Relaxed surfaces of TaBe3N3 (P-6m2)

Miller indices refer to the conventional cell with roughly a = 2.9 Å, c = 7.7 Å. A slab's termination, or an adsorbate's site, needn't be the most stable one. Unless it was free, the lattice is the bulk crystal's, which may come from another functional.

A (10-10) slab (15 Be, 15 N and 5 Ta atoms), relaxed in r2SCAN with the first 11 atoms held:
35
Lattice="2.894 0 0 0 7.6188 0 0 0 26.5959" pbc="T T F"
Be 1.447 2.144 11.627
N 1.447 3.809 11.627
Be 1.447 5.474 11.627
Ta 0 0 12.463
N 1.447 1.459 13.298
Be 1.447 3.809 13.298
N 1.447 6.16 13.298
Be 0 2.144 14.133
N 0 3.809 14.133
Be 0 5.474 14.133
Ta 1.447 0 14.969
Ta 0 7.529 7.502
N 1.447 1.38 8.199
N 1.447 6.082 8.332
Be 1.447 4.335 8.481
Be 0 2.205 8.716
N 0 3.863 9.013
Be 0 5.598 9.231
Ta 1.447 0.066 9.967
N 0 1.519 10.811
Be 0 3.592 10.77
N 0 6.209 10.815
N 0 1.431 15.814
Be 0 3.81 15.786
N 0 6.187 15.814
Be 1.447 2.15 16.631
N 1.447 3.809 16.58
Be 1.447 5.468 16.631
Ta 0 0 17.516
N 1.447 1.452 18.291
Be 1.447 3.809 18.278
N 1.447 6.167 18.291
Be 0 2.246 18.885
Be 0 5.372 18.884
N 0 3.809 19.032

A (11-20) slab (24 Be, 24 N and 8 Ta atoms), relaxed in r2SCAN:
56
Lattice="5.0125 0 0 0 7.6188 0 0 0 25.0289" pbc="T T F"
Ta 1.15 0 7.499
N 2.46 1.497 7.493
Be 4.001 2.191 7.543
N 4.119 3.809 7.457
Be 4.001 5.428 7.543
N 2.46 6.122 7.493
Be 2.556 3.809 7.643
Ta 3.431 0 8.834
N 0.012 1.45 8.885
Be 1.638 2.14 8.891
N 1.62 3.809 8.926
Be 4.982 3.809 8.884
Be 1.638 5.479 8.891
N 0.012 6.169 8.885
Ta 0.855 0 10.333
N 2.537 1.454 10.345
N 4.17 3.809 10.346
N 2.537 6.165 10.345
Be 4.179 2.14 10.355
Be 2.501 3.809 10.361
Be 4.179 5.479 10.355
Ta 3.365 0 11.786
N 0.02 1.455 11.788
Be 1.689 2.138 11.789
Be 0.006 3.809 11.789
N 1.674 3.809 11.797
Be 1.689 5.481 11.789
N 0.02 6.164 11.788
Ta 0.859 0 13.243
N 2.526 1.455 13.241
Be 4.195 2.138 13.24
Be 2.512 3.809 13.24
N 4.181 3.809 13.232
Be 4.195 5.481 13.24
N 2.526 6.164 13.241
Ta 3.362 0 14.696
N 0.03 1.454 14.684
Be 1.672 2.14 14.674
N 1.664 3.809 14.682
Be 5.008 3.809 14.668
Be 1.672 5.479 14.674
N 0.03 6.165 14.684
N 2.518 1.45 16.144
Be 4.144 2.14 16.138
Be 2.475 3.809 16.145
N 4.126 3.809 16.103
Be 4.144 5.479 16.138
N 2.518 6.169 16.144
Ta 0.925 0 16.195
Be 0.05 3.809 17.385
Ta 3.656 0 17.53
N 4.966 1.497 17.536
Be 1.495 2.191 17.486
Be 1.495 5.428 17.486
N 4.966 6.122 17.536
N 1.613 3.809 17.572

A (0001) slab (6 Be, 6 N and 2 Ta atoms), relaxed in r2SCAN with the first 6 atoms held:
14
Lattice="2.894 0 0 -1.447 2.5063 0 0 0 28.4727" pbc="T T F"
Be 0 1.671 11.739
Be 0 0 13.404
N 0 1.671 13.404
Be 0 1.671 15.069
N 0 0 15.755
Ta 1.447 0.835 17.213
Be 0 1.671 7.564
N 0 0 7.913
Ta 1.447 0.835 9.551
N 0 0 11.023
N 0 0 18.588
Be 0 1.671 19.445
N 0 1.671 21.056
Be 0 0 21.268

A (20-21) slab (27 Be, 27 N and 9 Ta atoms), relaxed in r2SCAN with the first 26 atoms held:
63
Lattice="2.894 0 0 1.447 15.4424 0 0 0 26.2682" pbc="T T F"
N 2.894 3.217 11.129
N 1.447 8.55 11.16
Ta 2.894 14.764 11.335
Be 2.894 4.859 11.399
Be 1.447 10.87 11.541
N 1.447 13.19 11.923
Be 2.894 9.091 12.095
N 2.894 0.626 12.396
N 2.894 10.734 12.365
Ta 1.447 6.84 12.571
Be 2.894 12.377 12.636
Be 2.894 2.945 12.778
N 2.894 5.265 13.159
Be 1.447 1.167 13.332
N 1.447 2.81 13.602
N 2.894 8.144 13.633
Ta 1.447 14.358 13.808
Be 1.447 4.453 13.872
Be 2.894 10.463 14.014
N 2.894 12.783 14.396
Be 1.447 8.685 14.568
N 1.447 10.328 14.838
N 1.447 0.219 14.869
Ta 2.894 6.433 15.045
Be 1.447 11.971 15.109
Be 1.447 2.539 15.251
N 2.894 1.417 7.696
Ta 1.447 7.661 7.695
Be 2.894 3.109 7.976
N 2.894 6.162 8.154
Be 1.447 1.788 8.346
N 1.447 3.571 8.551
Be 1.447 5.225 8.602
N 2.894 8.9 8.65
Ta 1.447 15.245 8.889
Be 2.894 11.754 9.329
N 2.894 13.541 9.392
Be 1.447 9.568 9.466
N 1.447 11.228 9.814
N 1.447 1.006 10.005
Ta 2.894 7.232 10.105
Be 1.447 12.941 10.179
Be 1.447 3.417 10.28
N 1.447 5.679 10.695
Be 2.894 1.58 10.886
N 1.447 4.886 15.658
Be 2.894 0.777 15.815
N 2.894 2.425 16.034
N 1.447 7.688 16.106
Ta 2.894 13.939 16.328
Be 2.894 4.05 16.366
Be 1.447 9.969 16.496
N 1.447 12.394 16.851
Be 2.894 8.295 17.112
N 2.894 9.902 17.247
Be 2.894 11.473 17.308
N 1.447 15.248 17.315
Ta 1.447 6.02 17.482
Be 2.894 2.18 17.723
Be 1.447 0.512 18.038
N 2.894 4.472 18.138
N 1.447 2.025 18.452
Be 1.447 3.604 18.588

A (0001) slab (24 Be, 24 N and 8 Ta atoms), relaxed in r2SCAN with the first 24 atoms held:
56
Lattice="2.894 0 0 0 10.025 0 0 0 30.1377" pbc="T T F"
Be 0 1.671 11.739
Be 1.447 4.177 11.739
Be 0 6.683 11.739
Be 1.447 9.19 11.739
Be 0 0 13.404
N 0 1.671 13.404
Be 1.447 2.506 13.404
N 1.447 4.177 13.404
Be 0 5.013 13.404
N 0 6.683 13.404
Be 1.447 7.519 13.404
N 1.447 9.19 13.404
Be 0 1.671 15.069
Be 1.447 4.177 15.069
Be 0 6.683 15.069
Be 1.447 9.19 15.069
N 0 0 15.755
N 1.447 2.506 15.755
N 0 5.013 15.755
N 1.447 7.519 15.755
Ta 1.447 0.835 17.213
Ta 0 3.342 17.213
Ta 1.447 5.848 17.213
Ta 0 8.354 17.213
Be 1.447 4.095 7.722
Be 0 6.661 7.692
Be 1.447 9.193 7.69
N 0 5.013 8.003
N 1.447 7.482 7.996
N 0 9.891 8.112
N 1.447 2.605 8.302
Ta 1.447 0.883 9.488
Ta 0 3.335 9.624
Ta 1.447 5.849 9.604
Ta 0 8.351 9.613
N 0 10.015 11.014
N 1.447 2.501 11.064
N 0 5.039 11.066
N 1.447 7.509 11.069
N 1.447 7.532 18.63
N 0 10.024 18.619
N 1.447 2.499 18.739
N 0 4.994 18.699
Be 0 1.562 19.255
Be 1.447 4.271 19.346
Be 0 6.826 19.44
Be 1.447 9.202 19.447
Be 1.447 2.298 20.556
N 0 1.757 20.964
N 0 6.815 21.069
N 1.447 9.292 21.063
N 1.447 4.113 21.166
Be 0 5.289 21.197
Be 1.447 7.649 21.249
Be 0 10.016 21.233
Be 0 3.267 21.533
